Relaxed structures: amorphous Hf78La12Ti10 oxide

A learned potential made each cell by melting and quenching, and DFT then relaxed it at 0 K.

A cell of the glass, with its volume free (Hf27La4O66Ti3), relaxed in r2SCAN+rVV10:
100
Lattice="10.7791 0 0 0 10.7791 0 0 0 10.7791" pbc="T T T"
O 8.74 6.706 0.015
O 1.12 0.624 0.192
O 3.019 7.774 0.226
Ti 2.219 9.589 0.187
O 3.58 0.303 0.278
O 9.381 1.295 0.414
O 6.135 5.535 0.541
Ti 2.869 4.286 0.791
Hf 10.137 5.431 0.806
Hf 5.097 7.311 0.91
Hf 5.069 1.516 0.98
O 6.606 2.908 1.041
O 6.918 8.283 1.019
Hf 9.015 8.528 1.415
O 1.355 5.2 1.455
O 10.684 7.223 1.722
O 3.746 5.82 1.808
Hf 0.016 1.141 1.872
Hf 1.98 7.16 1.93
O 2.023 9.259 1.948
O 3.265 2.905 1.991
O 10.261 9.96 2.232
Hf 6.646 4.489 2.325
O 8.645 4.795 2.441
O 4.704 8.564 2.468
O 0.256 3.061 2.647
O 7.708 9.98 2.571
O 5.431 0.883 2.764
O 6.052 6.424 3.009
O 8.551 7.625 3.203
Hf 6.578 8.473 3.324
O 1.347 0.783 3.393
O 9.344 1.284 3.448
O 7.394 2.887 3.623
Hf 7.209 0.741 3.768
Hf 2.112 2.829 3.758
Hf 9.41 3.399 3.837
O 2.646 7.274 3.803
La 3.369 10.157 3.824
O 5.367 4.117 3.928
Hf 4.213 5.834 4.044
O 2.603 4.675 4.324
Hf 10.294 10.283 4.324
O 3.608 1.817 4.589
O 10.165 5.122 4.586
O 5.814 9.898 4.596
Hf 8.664 6.463 4.835
O 1.03 9.181 5.056
O 8.453 10.206 5.157
O 7.087 7.878 5.371
Hf 6.512 3.317 5.511
La 1.2 6.478 5.567
O 6.601 1.272 5.69
O 7.242 5.242 5.709
O 1.367 2.696 5.778
O 8.821 2.903 5.76
O 10.774 0.572 5.92
O 4.655 6.362 5.869
O 9.796 7.332 6.093
Hf 6.888 9.86 6.374
O 3.081 10.728 6.377
Hf 3.17 2.08 6.51
O 4.853 3.368 6.718
Hf 10.206 2.201 7.02
Hf 6.337 6.82 6.966
Hf 1.16 9.95 6.994
O 4.959 8.677 7.082
O 2.177 5.599 7.434
O 1.348 8.035 7.463
O 10.531 3.947 7.816
O 10.152 9.821 7.941
Ti 4.256 10.267 7.85
O 7.45 8.557 7.957
O 8.001 6.091 8.066
O 6.133 10.668 8.146
O 2.697 3.174 8.235
O 4.048 1.291 8.313
O 1.02 1.035 8.352
O 5.462 5.77 8.537
La 9.827 7.608 8.532
O 9.03 1.505 8.611
La 3.308 7.258 8.58
Hf 4.639 3.915 8.72
Hf 1.277 4.542 8.831
O 2.867 9.743 8.896
O 6.635 3.469 9.087
Hf 10.294 0.073 9.662
Hf 2.521 1.633 9.741
Hf 6.819 9.498 9.743
Hf 7.419 5.326 9.75
O 3.269 5.158 9.89
O 0.32 5.947 9.879
O 5.267 8.279 9.878
Hf 7.871 2.224 10.206
O 0.617 9.103 10.242
O 8.794 9.508 10.3
O 4.144 2.887 10.448
O 1.496 3.26 10.526
O 8.839 4.058 10.526
O 6.539 0.62 10.616

A cell of the glass, with its volume free (Hf26La4O66Ti4), relaxed in r2SCAN+rVV10:
100
Lattice="10.7087 0 0 0 10.7087 0 0 0 10.7087" pbc="T T T"
O 2.175 0.066 0.037
Hf 3.136 9.027 0.094
O 1.556 2.897 0.178
O 7.188 0.148 0.337
O 10.113 10.318 0.552
O 1.828 5.505 0.732
O 4.257 7.153 0.662
Hf 8.856 1.209 0.933
O 9.553 3.101 1.021
O 5.503 3.478 1.172
O 9.877 7.664 1.233
Hf 2.55 1.528 1.289
O 1.766 8.117 1.307
O 4.459 9.985 1.308
Hf 5.703 1.372 1.449
La 6.471 8.686 1.437
Hf 0.397 4.222 1.673
O 7.346 6.391 1.909
Hf 2.892 6.553 2.182
O 7.43 2.243 2.319
Hf 10.444 9.442 2.323
O 4.062 1.605 2.636
Ti 8.9 6.85 2.609
O 1.452 10.705 2.631
O 1.279 2.704 2.683
O 9.498 0.597 2.79
La 6.388 4.532 2.921
O 9.705 5.162 2.88
O 8.403 8.789 2.936
O 6.341 0.142 3.136
O 4.035 5.159 3.182
O 1.451 5.393 3.275
O 0.175 7.744 3.655
O 5.677 7.996 3.69
La 4.165 10.242 3.826
O 3.005 7.842 3.874
Hf 7.947 1.287 4.039
Hf 0.704 1.166 4.196
Hf 2.592 4.063 4.367
O 8.536 6.779 4.507
O 2.432 2.1 4.668
O 9.68 2.198 4.706
Hf 10.569 5.826 4.784
Hf 7.417 8.458 4.794
O 10.463 10.043 4.752
Hf 1.334 8.71 5.065
O 6.906 2.752 5.156
O 6.024 5.656 5.206
O 7.927 10.373 5.224
O 2.226 10.542 5.18
Hf 4.51 7.059 5.256
O 0.821 4.11 5.446
O 3.171 5.471 5.728
O 4.146 3.172 5.858
O 9.165 4.79 5.865
O 4.766 0.649 6.05
O 0.914 6.968 6.105
O 5.717 8.565 6.084
Ti 5.668 2.298 6.422
O 3.226 8.445 6.353
O 8.634 8.459 6.525
Ti 9.454 10.118 6.487
O 0.679 1.437 6.618
Hf 2.712 1.498 6.588
Hf 9.94 3.004 6.618
Hf 7.317 5.075 6.64
O 8.733 1.223 7.027
O 0.597 9.278 7.062
Ti 3.923 4.627 7.259
O 5.7 4.028 7.504
Hf 4.715 9.716 7.485
O 4.441 6.399 7.553
O 2.642 3.234 7.841
O 7.086 6.599 7.773
Hf 1.917 7.799 7.769
O 8.269 3.638 7.865
O 3.02 0.097 7.976
O 5.869 1.726 8.196
O 6.548 9.884 8.3
O 0.066 3.512 8.474
Hf 8.052 8.201 8.543
O 9.117 9.997 8.469
Hf 7.648 0.848 8.779
O 1.557 6.139 8.792
O 4.006 8.468 9.006
La 0.601 0.179 9.078
O 9.657 7.339 9.195
Hf 1.746 4.246 9.429
O 3.886 4.71 9.384
Hf 5.275 6.539 9.481
O 1.412 8.615 9.545
O 9.459 1.601 9.658
Hf 9.082 3.67 9.726
Hf 5.462 3.321 9.828
O 6.487 5.059 9.947
O 6.694 7.864 10.023
O 7.322 2.476 10.198
O 10.382 5.067 10.502
Hf 0.402 7.038 10.482
O 4.284 1.758 10.666

A cell of the glass, with its volume free (Hf27La4O66Ti3), relaxed in r2SCAN+rVV10:
100
Lattice="10.8725 0 0 0 10.8725 0 0 0 10.8725" pbc="T T T"
Hf 5.404 6.161 0.07
O 10.587 1.637 0.265
O 4.435 8.031 0.323
O 8.612 8.804 0.317
Hf 2.327 9.066 0.32
Hf 10.117 10.392 0.308
Hf 5.573 0.011 0.583
O 0.349 8.703 0.782
Ti 10.392 3.586 0.923
O 1.85 6.823 0.851
O 5.932 4.473 1.104
O 7.126 1.384 1.191
Hf 2.461 1.859 1.415
O 1.362 3.599 1.391
O 1.668 10.824 1.495
Hf 2.738 5.116 1.74
O 4.349 1.025 1.81
O 10.266 5.408 1.913
O 6.621 7.076 1.86
O 6.045 9.56 2.071
O 4.444 6.141 2.185
Hf 7.917 8.651 2.17
O 9.201 10.63 2.191
Hf 0.437 7.191 2.317
O 3.263 9.032 2.282
O 3.576 3.355 2.427
Ti 4.876 8.016 2.448
O 9.94 2.8 2.551
O 7.645 3.694 2.658
Hf 8.237 1.706 2.923
Hf 6.261 5.137 3.019
O 9.557 7.906 3.044
O 1.778 6.015 3.339
Ti 2.24 10.161 3.284
O 0.853 9.029 3.455
O 2.43 1.208 3.552
Hf 4.64 2.112 3.664
Hf 9.271 4.726 3.693
O 6.57 1.517 4.143
O 7.736 5.869 4.105
O 4.665 7.773 4.214
O 7.862 9.332 4.241
O 5.338 3.933 4.267
Hf 9.922 9.695 4.266
O 8.967 0.644 4.578
O 8.877 3.232 4.951
O 5.363 10.331 5.022
O 10.398 5.69 5.112
O 2.648 10.039 5.174
O 3.947 2.081 5.503
O 0.297 0.29 5.577
Hf 2.109 1.339 5.649
O 0.906 2.918 5.57
Hf 7.207 10.717 5.596
La 1.815 5.215 5.69
Hf 4.336 8.994 5.826
O 10.13 8.766 5.948
Hf 9.907 1.924 5.962
La 6.185 3.103 6.451
Hf 9.889 6.905 6.686
O 8.052 1.416 6.777
O 1.16 7.116 6.906
O 4.975 5.105 6.968
O 5.416 8.022 7.232
O 5.67 0.738 7.398
O 8.046 7.289 7.378
O 7.729 9.838 7.375
O 7.744 4.618 7.506
La 1.034 9.471 7.577
O 2.067 1.126 7.724
O 3.669 9.864 7.68
O 10.296 2.34 7.946
Hf 6.444 6.172 7.905
O 2.158 4.757 7.963
O 4.321 2.768 8.071
O 10.187 5.472 8.082
Hf 7.291 0.611 8.609
Hf 4.002 0.918 8.634
Hf 3.953 4.552 8.71
O 10.179 8.12 8.672
Hf 9.228 3.888 8.794
O 4.523 6.575 9.043
Hf 8.243 8.618 9.041
O 7.745 2.498 9.098
Hf 4.58 8.611 9.08
O 2.42 8.298 9.347
Hf 0.839 1.818 9.392
La 1.073 6.266 9.366
O 6.003 4.618 9.538
O 8.924 10.652 9.552
O 6.871 7.158 9.719
O 6.285 9.818 9.671
O 0.82 10.625 9.753
O 5.63 1.494 10.014
O 0.212 3.814 9.952
O 2.666 1.981 10.262
O 3.832 10.385 10.33
O 3.516 4.997 10.711
Hf 6.84 3.106 10.831
O 8.709 4.003 10.838

A cell of the glass, with its volume free (Hf27La4O66Ti3), relaxed in r2SCAN+rVV10:
100
Lattice="10.8073 0 0 0 10.8073 0 0 0 10.8073" pbc="T T T"
Hf 1.095 5.196 0.227
Ti 8.78 6.259 0.328
O 10.422 10.676 0.318
O 1.673 7.142 0.669
O 0.22 3.412 0.767
O 6.272 2.086 0.857
O 1.941 9.725 0.877
O 3.234 2.322 1.118
O 7.91 4.413 1.19
O 5.342 4.512 1.203
Ti 3.025 0.588 1.264
O 7.197 10.305 1.264
O 8.939 1.862 1.541
O 4.139 7.92 1.454
O 7.516 7.041 1.558
O 10.294 8.651 1.709
Hf 9.059 10.721 1.749
O 9.993 5.9 1.845
O 4.644 0.206 1.915
O 2.237 4.826 1.96
Hf 9.604 3.599 2.168
Hf 4.946 2.593 2.293
Hf 3.019 6.636 2.468
La 6.048 8.815 2.588
Hf 6.65 5.317 2.655
Hf 1.012 9.602 2.796
O 2.319 0.274 3.045
O 10.411 0.159 3.243
Hf 9.301 7.519 3.171
O 8.326 9.433 3.408
O 4.879 6.459 3.472
O 2.187 8.109 3.576
O 5.802 3.807 3.675
O 5.965 1.333 3.753
O 3.47 2.58 3.815
O 0.029 3.369 3.757
Hf 1.948 3.82 3.839
O 8.169 4.303 3.816
O 7.504 6.847 4.021
O 10.673 8.691 4.301
O 2.372 5.727 4.36
O 8.968 1.747 4.633
La 3.971 0.366 4.691
O 10.053 6.321 4.697
Hf 7.117 2.569 4.75
O 5.311 9.049 4.894
Hf 9.301 10.465 4.969
Hf 1.098 7.228 5.254
Hf 8.259 5.671 5.511
Hf 4.594 6.813 5.556
O 1.497 3.144 5.781
O 0.213 0.429 5.919
O 7.423 0.351 5.941
Hf 10.339 2.485 5.985
O 6.218 5.302 5.992
O 8.651 8.869 6.112
O 2.924 7.71 6.278
O 8.844 3.924 6.357
O 6.233 2.694 6.565
Hf 6.614 9.366 6.574
O 3.729 5.269 6.734
O 3.08 0.001 6.818
O 1.129 5.839 6.833
O 0.585 8.466 6.824
O 5.663 7.61 7.001
Ti 5.162 4.177 7.211
O 9.272 1.482 7.449
O 8.744 6.361 7.402
Hf 1.973 4.113 7.5
Hf 1.195 10.385 7.506
O 3.676 2.917 7.587
O 5.594 10.794 7.734
Hf 7.282 1.383 7.882
O 0.045 3.51 7.985
Hf 9.446 8.277 7.987
Hf 2.095 7.17 8.166
O 7.54 8.871 8.325
Hf 3.829 1.079 8.395
Hf 9.166 4.646 8.413
O 1.691 1.179 8.685
O 10.374 9.943 8.744
O 5.501 4.696 8.863
O 0.285 7.331 9.033
O 8.054 3.114 9.095
O 2.038 9.118 9.086
O 5.612 2.01 9.25
La 6.174 7.223 9.219
O 2.074 5.139 9.287
O 3.805 7.284 9.286
O 7.808 0.524 9.618
La 10.158 1.634 9.731
O 7.651 5.514 9.81
O 10.097 5.232 10.081
O 3.845 0.149 10.236
O 9.126 7.844 10.251
Hf 6.493 3.709 10.421
O 5.536 9.109 10.447
Hf 0.292 8.793 10.519
Hf 6.098 0.296 10.615
Hf 3.55 8.799 10.55

A cell of the glass, with its volume free (Hf26La4O66Ti4), relaxed in r2SCAN+rVV10:
100
Lattice="10.8377 0 0 0 10.8377 0 0 0 10.8377" pbc="T T T"
Hf 9.025 1.662 0.21
O 5.702 3.431 0.294
O 8.165 3.816 0.289
Hf 5.103 1.451 0.47
O 10.645 3.032 0.488
O 1.758 4.864 0.476
O 10.305 5.92 0.524
Hf 1.436 6.945 0.503
O 5.807 8.479 0.525
O 8.548 7.896 0.755
O 3.185 1.948 1.122
La 3.905 4.645 1.17
O 8.945 10.709 1.171
Hf 3.982 8.701 1.429
O 3.256 6.869 1.589
O 0.074 8.599 1.558
O 4.754 10.731 1.703
Hf 0.55 4.432 1.997
Hf 7.195 3.706 2.115
O 6.163 5.369 2.156
O 8.861 2.2 2.278
La 7.16 9.673 2.276
Hf 9.589 6.988 2.358
O 0.851 0.724 2.461
O 5.616 2.427 2.493
O 0.768 6.331 2.506
O 2.569 9.675 2.708
Hf 3.084 0.783 2.811
O 9.215 5.007 2.816
O 2.43 4.126 2.972
Ti 10.225 1.534 3.273
O 7.937 7.723 3.267
Hf 0.593 9.592 3.268
O 5.148 8.586 3.457
O 0.15 3.24 3.676
O 7.088 0.631 3.808
O 9.685 10.653 3.767
O 7.309 3.658 4.196
La 6.452 6.297 4.226
O 10.473 7.929 4.152
O 4.406 0.555 4.341
O 2.051 1.559 4.587
Hf 5.735 2.093 4.552
Hf 2.011 3.559 4.833
Hf 9.344 4.172 4.827
O 9.564 2.005 5.239
O 4.241 3.371 5.246
Ti 5.171 9.202 5.19
O 1.221 9.66 5.241
Hf 8.307 0.36 5.322
O 8.439 5.899 5.37
O 0.49 4.834 5.635
O 6.971 9.539 5.716
O 5.205 7.484 5.924
Ti 10.753 8.3 5.91
O 9.617 9.76 6.133
Hf 2.26 0.336 6.245
O 6.763 1.6 6.25
O 3.873 9.778 6.311
O 8.996 3.908 6.836
O 2.136 3.437 6.863
O 1.251 7.411 6.99
O 9.36 7.651 7.084
O 0.741 1.164 7.202
O 3.797 1.282 7.31
O 3.569 5.432 7.335
Hf 8.474 5.862 7.395
O 8.643 0.52 7.529
Hf 9.953 2.224 7.493
Hf 4.081 3.367 7.461
O 6.433 5.111 7.537
Hf 8.092 9.192 7.471
Hf 1.348 5.222 7.64
Hf 5.048 6.671 7.798
O 6.978 7.561 8.068
O 6.153 10.29 8.123
O 2.259 10.243 8.24
Ti 4.274 10.313 8.249
O 10.305 5.651 8.333
Hf 6.957 1.278 8.362
O 5.798 2.847 8.535
O 4.139 8.37 8.53
O 0.325 3.418 8.701
Hf 2.024 8.284 8.72
O 8.597 2.61 9.074
O 3.315 3.379 9.308
O 2.017 6.335 9.335
O 8.288 9.205 9.488
Hf 6.645 4.339 9.618
O 8.166 5.743 9.557
La 1.854 1.721 9.687
O 4.23 0.468 9.794
O 0.334 8.276 9.792
O 5.574 6.049 9.872
O 10.38 0.519 9.998
Hf 9.888 4.53 10.022
Hf 7.135 7.561 10.196
O 7.009 1.08 10.52
Hf 9.878 9.464 10.709
O 2.632 8.69 10.79
